Relaxed structures: amorphous Al67La24Ti9 oxide

A learned potential made each cell by melting and quenching, and DFT then relaxed it at 0 K.

A cell of the glass, with its volume free (Al27La9O62Ti4), relaxed in r2SCAN+rVV10:
102
Lattice="10.8226 0 0 0 10.8226 0 0 0 10.8226" pbc="T T T"
O 1.469 10.31 0.076
La 5.411 7.066 0.252
O 9.803 4.107 0.412
O 1.366 6.982 0.797
O 8.193 10.681 0.872
Al 9.762 9.804 0.99
Al 6.45 0.084 1.169
Al 1.537 0.911 1.246
O 7.332 6.182 1.279
O 3.261 8.45 1.506
O 3.303 0.559 1.551
O 4.011 5.763 1.607
O 9.542 8.242 1.767
O 6.77 1.604 1.875
La 9.274 2.368 1.9
Al 2.54 6.714 2.089
O 0.03 10.745 2.059
O 0.932 2.304 2.221
O 5.694 9.791 2.295
Al 3.918 9.909 2.28
O 1.761 4.929 2.354
Al 7.448 5.471 2.867
Al 6.279 2.744 2.998
O 4.765 3.598 2.96
O 7.675 3.754 3.022
Ti 1.553 3.506 3.431
Al 4.278 5.311 3.37
Ti 9.239 7.812 3.547
O 8.966 5.919 3.724
O 3.277 6.857 3.717
Al 10.624 10.773 3.825
O 5.971 5.8 3.926
O 9.574 1.292 4.034
O 3.617 9.824 4.025
O 2.712 1.798 4.138
O 7.51 8.017 4.149
O 0.01 3.898 4.311
Al 4.135 2.75 4.417
O 9.844 9.317 4.441
O 5.787 1.858 4.473
O 0.116 7.126 4.479
O 3.077 4.327 4.554
La 6.168 10.155 4.7
Al 3.556 8.192 4.804
Al 10.328 5.505 4.917
O 1.141 10.391 4.895
Al 6.445 6.979 5.177
Al 2.685 0.42 5.322
Al 0.589 8.655 5.402
O 5.155 8.11 5.472
O 2.281 8.305 5.941
La 9.496 2.434 5.952
O 4.417 3.005 6.144
O 7.474 0.893 6.165
O 4.282 0.26 6.282
Al 6.173 2.211 6.297
O 7.417 3.458 6.388
Al 2.954 4.336 6.403
O 9.537 5 6.432
O 1.275 4.961 6.613
O 7.138 6.379 6.72
O 2.077 1.445 6.75
O 7.309 9.105 6.784
O 3.978 5.719 6.885
O 10.796 8.176 6.975
Al 8.106 10.569 7.296
Al 7.749 4.833 7.433
Al 3.733 1.845 7.512
O 9.841 10.652 7.531
Al 10.73 4.699 7.816
La 2.171 7.006 7.916
Al 7.301 7.723 7.879
O 5.594 1.825 7.985
O 10.482 2.935 8.196
O 3.252 3.583 8.17
Al 4.546 4.902 8.338
Ti 10.09 8.845 8.496
La 5.119 10.027 8.472
O 6.227 4.442 8.589
La 0.984 0.955 8.829
O 8.916 4.782 8.817
O 8.786 7.619 8.829
O 7.47 10.656 8.898
O 3.401 0.773 8.968
O 6.02 7.859 9.012
O 0.751 5.412 9.212
Al 6.123 2.799 9.394
O 0.644 8.156 9.481
O 3.302 8.574 9.488
Al 9.374 3.231 9.709
O 3.893 5.819 9.666
O 7.774 2.331 9.834
Al 8.576 0.569 10.026
O 9.825 9.962 10.059
O 10.004 1.621 10.424
O 4.755 2.835 10.505
O 5.31 0.113 10.673
Al 3.871 1.286 10.675
O 2.108 2.03 10.739
La 2.461 4.348 10.76
La 9.819 6.305 10.763
Ti 2.044 8.622 10.751

A cell of the glass, with its volume free (Al26La10O60Ti3), relaxed in r2SCAN+rVV10:
99
Lattice="10.8532 0 0 0 10.8532 0 0 0 10.8532" pbc="T T T"
O 4.121 6.547 0.002
Al 8.557 3.017 0.08
O 5.337 4.203 0.233
O 2.768 3.911 0.327
Al 5.023 8.018 0.34
O 3.729 9.21 0.268
O 9.382 6.674 0.465
O 5.854 0.223 0.634
Al 3.925 2.676 0.731
Ti 10.115 0.436 0.921
La 8.062 8.591 0.997
Al 4.171 10.676 1.115
Al 0.022 6.012 1.191
O 2.944 1.166 1.32
O 0.265 4.142 1.317
O 10.374 9.435 1.307
O 8.442 0.313 1.36
O 1.336 7.26 1.482
O 7.681 3.181 1.569
Al 6.153 3.97 1.784
O 5.871 7.839 1.847
O 4.948 2.71 2.264
La 3.423 5.922 2.256
Al 0.689 8.652 2.325
O 0.133 1.152 2.51
Al 1.907 0.758 2.726
O 1.93 9.817 2.707
O 4.534 10.408 2.833
La 6.631 0.871 2.921
O 5.805 5.266 2.914
O 10.748 5.778 3.001
O 8.163 7.014 2.959
Al 0.627 4.164 3.086
Al 6.436 6.885 3.208
O 2.347 4.233 3.307
Al 3.419 9.333 3.64
O 3.689 7.608 3.714
O 10.498 8.338 3.807
O 7.719 9.785 3.799
Al 9.585 6.69 3.854
Al 10.096 1.704 4
O 2.297 1.274 4.319
O 8.406 2.073 4.266
O 10.822 3.22 4.403
Al 9.334 9.554 4.419
La 3.779 2.972 4.739
O 6.305 7.413 4.882
O 10.147 0.196 5.034
O 2.863 9.497 5.272
O 5.928 1.965 5.403
O 9.512 5.987 5.422
Al 6.974 8.987 5.457
O 5.582 10.016 5.694
Al 7.588 2.291 5.796
O 4.078 5.241 5.842
O 8.73 8.723 5.846
La 4.088 7.855 6.278
O 2.212 3.308 6.548
La 1.908 0.182 6.582
La 7.476 6.154 6.637
Al 5.733 0.562 6.725
O 7.771 0.732 6.666
Al 9.468 0.339 6.775
La 10.701 4.003 6.824
La 0.024 7.663 6.763
O 7.952 3.585 6.968
O 1.385 5.827 7.024
O 4.131 1.256 7.149
Ti 2.964 4.886 7.18
O 6.605 8.263 7.299
O 10.331 1.668 7.526
O 10.451 9.939 7.476
O 2.22 8.703 7.669
O 9.39 6.079 7.96
O 3.748 6.329 8.364
O 6.051 10.815 8.523
Al 3.47 2.054 8.583
O 3.813 3.812 8.589
O 6.319 5.072 8.624
O 1.982 1.181 8.747
Al 7.553 3.805 8.714
Al 6.85 9.215 8.753
O 0.68 3.382 9.1
Al 0.293 1.635 9.182
O 10.676 7.895 9.216
Al 10.108 9.54 9.159
O 8.417 9.569 9.469
Ti 4.721 5.146 9.573
O 7.289 2.334 9.708
Al 9.831 6.157 9.66
La 2.193 7.771 9.727
O 8.808 4.41 9.834
Al 6.055 1.048 9.938
O 0.057 10.819 10.019
O 4.443 1.79 10.059
O 6.307 8.262 10.1
O 0.666 5.741 10.274
Al 1.143 4.062 10.611
O 10.002 2.039 10.721

A cell of the glass, with its volume free (Al27La9O62Ti4), relaxed in r2SCAN+rVV10:
102
Lattice="10.8596 0 0 0 10.8596 0 0 0 10.8596" pbc="T T T"
Al 4.159 4.191 0.204
O 9.923 1.866 0.384
Ti 5.4 7.207 0.434
O 4.42 8.643 0.59
Al 4.499 1.197 0.651
La 0.769 0.073 0.846
O 8.248 7.265 0.925
O 7.126 4.451 1.003
O 0.06 6.1 0.954
O 10.547 8.855 0.964
O 7.411 1.667 1.249
Al 1.032 7.708 1.228
O 4.787 2.801 1.426
O 0.805 3.592 1.353
O 3.025 0.603 1.469
O 5.414 10.781 1.513
Al 7.168 10.787 1.476
O 2.946 5.034 1.758
Al 9.077 8.539 1.811
Al 10.219 2.714 1.884
Al 6.56 3.069 1.911
O 2.166 8.961 1.941
Al 3.82 9.816 1.865
O 5.437 6.408 2.12
Al 1.11 5.203 2.151
O 8.226 9.894 2.558
O 0.217 1.467 2.8
O 9.31 3.825 2.825
La 2.591 2.704 2.921
O 1.192 6.935 2.93
Al 4.03 5.765 2.993
La 7.766 5.794 3.029
O 9.556 7.752 3.31
O 6.602 3.547 3.578
O 3.822 9.529 3.623
Al 2.444 8.274 3.67
O 0.955 4.461 3.797
O 4.023 4.318 4.029
O 3.427 6.885 4.17
O 7.217 8.133 4.309
Al 10.184 3.969 4.378
Ti 8.698 9.154 4.533
Al 0.143 1.186 4.568
Ti 0.052 6.934 4.672
O 10.318 10.427 4.695
O 1.94 1.524 4.786
O 5.906 0.317 4.918
Al 5.599 4.159 4.853
O 9.417 5.487 4.91
O 6.159 5.825 4.98
O 1.323 8.539 5.011
Al 4.658 9.999 5.083
O 10.158 2.508 5.271
Al 6.315 7.444 5.622
O 9.814 8.062 5.731
O 5.041 8.553 6.03
O 0.75 6.078 6.085
Al 0.209 9.499 6.064
O 8.181 9.961 6.143
La 3.036 5.513 6.152
Al 6.975 0.357 6.262
Al 2.444 1.054 6.381
O 4.93 3.865 6.416
O 3.595 10.618 6.363
O 0.939 0.244 6.821
O 7.554 1.944 6.756
O 7.203 7.305 7.167
La 9.289 5.737 7.337
O 3.05 2.153 7.591
O 10.558 9.287 7.804
O 6.264 10.655 7.847
Al 8.845 2.243 7.882
O 9.925 3.594 7.869
O 4.432 6.564 7.965
La 5.557 2.508 8.063
O 2.225 7.926 8.077
La 4.306 9.379 8.174
Al 6.159 6.436 8.337
Al 0.292 0.135 8.485
O 7.138 5.014 8.457
O 1.982 5.201 8.545
La 8.184 9.267 8.529
O 9.439 0.737 8.715
Al 0.712 8.301 9.054
Ti 2.865 6.549 9.207
Al 2.78 1.899 9.288
O 10.02 7.309 9.307
O 1.09 1.506 9.411
O 7.807 2.542 9.42
O 6.313 7.616 9.674
O 1.114 9.915 9.679
O 4.18 0.917 9.796
La 0.411 3.812 9.849
O 5.517 3.767 9.982
Al 7.362 4.212 10.084
O 9.083 4.895 10.159
O 2.848 3.259 10.372
O 1.722 7.418 10.446
Al 8.463 1.289 10.479
O 4.205 5.982 10.572
O 7.93 10.459 10.73
Al 9.5 6.448 10.793

A cell of the glass, with its volume free (Al26La10O60Ti3), relaxed in r2SCAN+rVV10:
99
Lattice="10.7276 0 0 0 10.7276 0 0 0 10.7276" pbc="T T T"
Al 6.564 10.349 0.02
Al 5.648 4.363 0.227
O 5.6 8.849 0.249
O 3.139 1.899 0.35
Al 10.667 2.209 0.377
O 7.312 3.93 0.614
O 10.172 9.831 0.631
Al 2.799 3.633 0.716
O 0.812 6.846 0.71
O 0.974 3.607 0.762
Al 0.18 5.208 0.889
O 5.299 6.004 0.865
Al 3.851 9.339 0.932
O 3.267 7.65 1.237
O 4.714 3.46 1.364
O 1.962 9.71 1.489
O 7.503 10.415 1.469
Al 4.432 1.68 1.737
O 9.883 1.642 1.846
Al 1.55 8.001 1.781
Al 3.994 6.255 2.033
O 2.84 4.913 2.127
Ti 9.375 10.529 2.096
O 4.473 10.483 2.171
O 9.994 4.977 2.299
O 5.877 1.629 2.823
O 9.24 8.705 2.818
O 2.954 2.178 2.925
Al 6.444 10.669 2.918
La 6.923 3.642 3.132
O 1.089 7.952 3.429
Al 3.183 3.836 3.543
O 7.791 6.406 3.57
O 0.039 10.633 3.572
Al 9.369 5.662 3.711
O 4.237 6.739 3.667
O 6.335 8.95 3.656
O 7.974 0.384 3.81
Al 7.912 8.13 3.824
La 2.559 10.709 3.977
La 10.682 2.37 4.075
O 4.811 3.864 4.207
Al 10.464 8.959 4.215
O 8.985 4.069 4.547
Al 5.064 8.018 4.506
O 2.035 4.378 4.762
O 3.739 9.053 5.032
O 10.367 6.179 5.107
O 8.946 8.502 5.246
La 2.084 6.882 5.335
Al 7.888 1.048 5.413
O 6.793 2.434 5.441
Al 5.068 2.671 5.472
O 4.116 1.185 5.589
O 0.8 9.058 5.654
O 1.623 1.968 5.754
O 9.465 1.609 5.885
Al 9.599 4.801 6.065
O 5.612 7.525 6.091
Al 1.831 3.807 6.454
Al 9.172 7.427 6.636
O 7.18 0.104 6.724
O 8.394 5.853 6.694
O 0.117 3.959 6.874
Al 2.97 1.354 6.955
O 4.855 3.52 7
O 2.735 5.218 7.306
O 2.53 8.09 7.38
La 4.52 9.194 7.376
O 1.933 0.014 7.502
La 6.277 5.782 7.524
Ti 0.885 9.204 7.498
O 10.614 7.425 7.68
O 8.044 8.171 7.849
Al 8.177 9.894 7.798
O 9.925 10.154 7.847
La 10.71 1.715 7.888
O 2.438 2.78 7.914
O 4.308 0.943 8.203
La 6.469 2.009 8.29
O 7.804 3.908 8.31
Al 3.669 4.017 8.396
O 4.767 7.217 8.935
O 5.273 4 9.303
La 2.325 6.765 9.255
O 7.469 10.463 9.297
O 0.966 8.826 9.493
O 7.295 6.35 9.835
Al 3.847 0.869 9.886
O 9.474 2.764 9.933
Ti 8.462 4.329 9.922
La 9.5 7.825 9.851
O 2.941 4.626 9.978
O 0.796 1.047 10.121
O 9.918 5.451 10.141
O 3.235 9.985 10.112
Al 5.826 7.194 10.354
Al 1.193 10.16 10.637
O 5.47 0.999 10.652

A cell of the glass, with its volume free (Al27La9O62Ti4), relaxed in r2SCAN+rVV10:
102
Lattice="10.8916 0 0 0 10.8916 0 0 0 10.8916" pbc="T T T"
O 7.906 2.057 0.02
O 7.206 4.855 0.072
La 3.232 9.813 0.213
O 2.779 1.613 0.338
O 10.682 1.75 0.31
O 5.085 3.072 0.394
O 0.885 6.091 0.435
O 0.201 8.612 0.48
Al 8.869 4.994 0.589
La 5.009 5.86 0.664
Ti 6.697 3.03 1.121
Al 1.299 1.743 1.215
O 4.079 7.947 1.19
O 8.049 9.464 1.54
Al 1.929 5.089 1.584
O 9.268 6.431 1.59
Ti 10.888 7.282 1.723
La 9.095 0.712 1.803
O 1.299 0.101 1.868
O 8.949 3.758 1.893
O 1.135 3.477 1.986
O 6.799 1.437 2.398
O 3.497 5.132 2.401
O 6.331 7.105 2.355
O 6.208 4.179 2.481
Al 7.224 8.542 2.735
Al 10.445 3.586 2.848
O 1.146 6.26 2.81
Al 4.498 8.132 2.889
Al 1.475 9.851 3.146
O 0.074 8.684 3.224
O 5.743 9.489 3.182
O 2.87 8.834 3.277
O 10.496 1.94 3.427
Al 5.929 0.367 3.496
La 7.781 5.525 3.543
O 4.28 0.998 3.697
La 4.187 3.491 3.67
O 10.062 4.736 4.069
O 8.209 8.052 4.128
O 9.12 10.641 4.184
O 4.599 7.193 4.423
Al 9.691 9.001 4.442
O 1.596 10.821 4.588
Al 0.618 1.379 4.727
La 2.031 7.126 4.891
O 2.088 2.332 5.012
O 5.97 4.451 5.034
O 6.619 0.195 5.093
Ti 3.363 0.78 5.263
O 3.324 5.074 5.527
Al 4.904 5.83 5.533
Al 8.266 0.489 5.569
Al 10.074 4.977 5.777
La 6.027 8.792 5.892
O 10.636 8.865 5.936
O 8.179 2.284 5.976
O 8.357 5.035 6.127
O 3.948 10.19 6.082
O 10.534 1.038 6.162
Al 7.159 3.772 6.185
O 0.115 6.37 6.157
O 4.31 2.044 6.347
O 10.761 3.642 6.629
O 5.817 6.64 6.714
Al 9.686 2.351 6.941
La 2.295 3.546 7.115
O 3.084 7.953 7.074
Al 10.692 10.299 7.06
O 8.751 10.492 7.051
Al 10.258 7.542 7.269
O 8.501 7.686 7.298
O 1.48 10.602 7.447
Al 2.923 9.685 7.508
O 6.369 3.697 7.708
Al 5.221 2.388 7.872
O 6.495 9.331 8.019
O 2.269 5.587 8.402
Al 8.338 9.175 8.372
La 7.056 6.174 8.55
O 10.351 9.114 8.475
O 6.24 1.143 8.638
O 9.282 2.096 8.625
Al 3.24 7.065 8.609
O 3.844 2.87 8.797
O 3.879 10.305 8.844
O 10.839 6.707 8.86
Al 5.584 10.404 9.022
O 0.96 3.372 9.152
Al 7.871 1.26 9.369
O 4.767 6.639 9.354
O 2.212 8.254 9.539
Ti 0.98 5.197 9.664
Al 0.443 8.21 9.689
O 8.265 10.494 9.76
Al 10.335 2.823 9.884
O 7.871 7.978 9.855
O 9.925 4.502 10.202
Al 3.494 2.997 10.481
O 5.745 9.98 10.723
Al 7.385 9.331 10.82
O 2.686 4.537 10.867

A cell of the glass, with its volume free (Al26La10O60Ti3), relaxed in r2SCAN+rVV10:
99
Lattice="10.7919 0 0 0 10.7919 0 0 0 10.7919" pbc="T T T"
Al 7.802 0.824 0.194
O 0.495 2.019 0.424
O 4.296 1.111 0.49
O 2.851 3.663 0.641
La 6.932 8.056 0.838
O 8.318 2.316 0.931
Al 9.921 3.303 0.872
O 0.576 4.564 1.034
Al 4.563 4.761 0.981
Al 10.25 6.014 0.967
O 0.641 9.901 0.983
O 3.343 6.117 1.13
O 6.643 10.699 1.152
O 6.296 5.42 1.305
O 8.746 9.272 1.546
O 8.96 4.785 1.598
Al 1.524 3.097 1.774
Al 4.193 1.829 2.059
Ti 10.342 8.933 2.126
O 4.693 3.533 2.326
O 0.004 7.133 2.255
O 2.494 1.728 2.516
Al 7.651 5.57 2.482
O 10.567 2.833 2.734
Al 6.437 10.572 2.901
O 7.45 7.174 3.086
O 2.722 9.238 3.213
O 5.444 1.236 3.252
O 1.964 4.238 3.305
La 7.903 2.466 3.41
La 2.287 6.937 3.436
O 5.622 9.142 3.402
Al 3.722 4.112 3.711
O 10.461 9.598 3.816
O 4.255 5.727 3.921
O 7.769 0.207 3.959
O 7.792 4.708 3.981
La 1.524 0.234 4.124
Al 0.444 3.704 4.123
Al 4.132 9.415 4.251
O 3.821 2.868 4.929
O 10.539 5.17 4.898
La 5.979 6.785 5.017
O 3.966 0.174 5.086
Al 5.123 1.635 5.106
O 1.066 2.474 5.267
O 3.9 8.053 5.311
O 6.422 2.86 5.356
O 9.323 2.905 5.351
Al 8.883 4.652 5.381
La 8.758 9.688 5.515
O 1.425 7.304 5.767
Al 2.55 3.072 6.134
O 10.748 0.216 6.17
Al 10.455 1.938 6.327
O 2.19 4.714 6.262
Al 0.845 5.74 6.251
O 7.726 5.271 6.5
Al 6.461 4.025 6.719
Al 2.712 8.202 6.723
O 6.825 8.339 6.704
O 2.336 10.008 6.669
O 5.427 0.957 6.811
Al 3.752 0.301 7.099
O 5.052 4.993 7.092
O 8.108 0.452 7.319
O 2.913 1.873 7.295
O 10.524 5.416 7.589
Al 0.782 10.03 7.638
O 9.873 9.362 7.846
Al 6.753 1.421 7.854
O 10.722 2.453 7.901
O 4.185 8.223 7.868
O 6.969 3.118 8.13
O 1.411 8.314 8.168
Ti 6 8.246 8.35
Al 10.773 3.976 8.64
Al 4.652 5.525 8.713
Al 8.59 10.243 8.673
O 4.005 0.058 8.885
La 9.957 7.29 8.863
O 6.132 6.575 9.075
O 1.122 0.046 9.218
O 1.625 4.139 9.213
O 3.165 6.26 9.294
O 7.605 8.914 9.251
O 6.671 0.812 9.565
La 2.645 2.027 9.614
O 9.639 4.012 9.96
O 4.956 4.35 10.042
La 2.804 8.515 9.98
O 9.237 0.237 10.129
La 7.399 4.545 10.096
Al 5.19 0.01 10.254
O 5.156 9.018 10.31
O 0.75 6.679 10.518
Al 0.144 0.366 10.644
Ti 2.086 5.311 10.587
O 8.835 6.715 10.784
